Relaxed surfaces of IrGeK (P4/nmm)

Miller indices refer to the conventional cell with roughly a = 4.2 Å, c = 7.4 Å. A slab's termination, or an adsorbate's site, needn't be the most stable one. Unless it was free, the lattice is the bulk crystal's, which may come from another functional.

A (001) slab (4 Ge, 4 Ir and 4 K atoms), relaxed in r2SCAN:
12
Lattice="4.1981 0 0 0 4.1981 0 0 0 29.2523" pbc="T T F"
K 0 2.099 7.733
Ge 2.099 0 9.236
Ir 0 0 10.521
Ir 2.099 2.099 10.521
Ge 0 2.099 11.812
K 2.099 0 13.267
K 0 2.099 15.986
Ge 2.099 0 17.44
Ir 0 0 18.731
Ir 2.099 2.099 18.731
Ge 0 2.099 20.016
K 2.099 0 21.519
